Relaxed point defects in Cd2Pt2Ta6CuNi9 (P4mm)

Each is one defect in a periodic cell, named by the atoms that it adds and removes. Nearby atoms may have rearranged, and its site needn't be the most stable one. Unless it was free, the lattice is the bulk crystal's, which may come from another functional.

One interstitial He atom (Cd10Cu5HeNi45Pt10Ta30), relaxed in r2SCAN with the lattice free:
101
Lattice="6.2456 -3.2047 0.1023 3.1258 6.4149 -0.1739 0.0543 -0.81 28.9764" pbc="T T T"
Cd 3.154 5.708 -0.022
Cd 6.268 2.388 0.068
Cd 3.219 2.668 0.131
Cd 3.242 -0.954 0.231
Cd 6.274 -0.74 0.177
Pt 1.621 0.896 2.033
Pt 4.687 0.929 2.034
Pt 4.762 4.143 2
Pt 7.798 0.926 2.072
Pt 4.767 -2.366 2.182
Ta 3.188 5.742 3.405
Ta 6.263 2.544 3.497
Ta 3.143 2.56 3.477
Ta 6.276 -0.661 3.57
Ta 3.19 -0.644 3.575
Cu 4.731 4.192 4.904
Cu 1.601 0.985 4.977
Cu 4.716 0.997 4.993
Cu 7.833 0.998 4.992
Cu 4.72 -2.237 5.075
Ni 3.162 5.827 6.039
Ni 3.151 2.634 6.124
Ni 6.279 2.626 6.14
Ni 3.16 -0.587 6.217
Ni 6.274 -0.585 6.216
Ta 4.716 4.267 7.481
Ta 1.592 1.059 7.559
Ta 4.714 1.061 7.569
Ta 7.836 1.061 7.573
Ta 4.714 -2.147 7.657
Ni 3.151 5.905 8.685
Ni 3.15 2.697 8.775
Ni 6.275 2.7 8.783
Ni 3.15 -0.509 8.865
Ni 6.273 -0.508 8.869
Ni 4.71 4.339 10.035
Ni 1.585 1.131 10.117
Ni 4.71 1.132 10.124
Ni 7.833 1.133 10.13
Ni 4.708 -2.073 10.214
Ta 3.147 5.98 11.295
Ta 3.146 2.772 11.385
Ta 6.27 2.774 11.392
Ta 3.145 -0.434 11.475
Ta 6.269 -0.433 11.481
Ni 4.706 4.413 12.632
Ni 1.581 1.205 12.715
Ni 4.705 1.206 12.722
Ni 7.828 1.207 12.728
Ni 4.704 -2 12.812
Ni 3.142 2.846 13.978
Ni 6.265 2.848 13.984
Ni 3.141 -0.361 14.068
Ni 6.264 -0.36 14.074
Ni 6.263 -3.566 14.164
Ta 4.702 4.488 15.235
Ta 1.578 1.279 15.319
Ta 4.701 1.281 15.325
Ta 7.824 1.282 15.331
Ta 4.7 -1.926 15.416
Ni 3.138 2.921 16.57
Ni 6.26 2.923 16.577
Ni 3.137 -0.287 16.662
Ni 6.26 -0.287 16.667
Ni 6.259 -3.492 16.758
Ni 4.699 4.563 17.836
Ni 1.574 1.353 17.919
Ni 4.697 1.355 17.925
Ni 7.819 1.358 17.93
Ni 4.696 -1.853 18.017
Ta 3.132 2.995 19.162
Ta 6.257 2.996 19.172
Ta 3.133 -0.213 19.255
Ta 6.255 -0.212 19.261
Ta 6.255 -3.419 19.352
Ni 4.697 4.632 20.449
Ni 1.569 1.428 20.53
Ni 4.69 1.43 20.532
Ni 7.813 1.432 20.537
Ni 4.692 -1.778 20.632
Ni 3.123 3.072 21.734
Ni 3.126 -0.14 21.842
Ni 6.252 -0.135 21.837
Ni 6.255 3.065 21.754
Ni 6.25 -3.35 21.933
Ta 4.697 4.703 22.995
Ta 1.55 1.491 23.071
Ta 4.673 1.504 23.066
Ta 7.818 1.503 23.078
Ta 4.687 -1.702 23.179
Pt 3.104 3.115 24.494
Pt 6.284 3.135 24.534
Pt 3.104 -0.063 24.645
Pt 6.202 -0.017 24.604
Pt 6.269 -3.274 24.732
Cd 1.496 1.803 26.446
Cd 4.624 4.591 26.365
Cd 4.686 1.54 26.521
Cd 7.829 1.674 26.523
Cd 4.693 -1.619 26.609
He 2.354 0.01 27.84
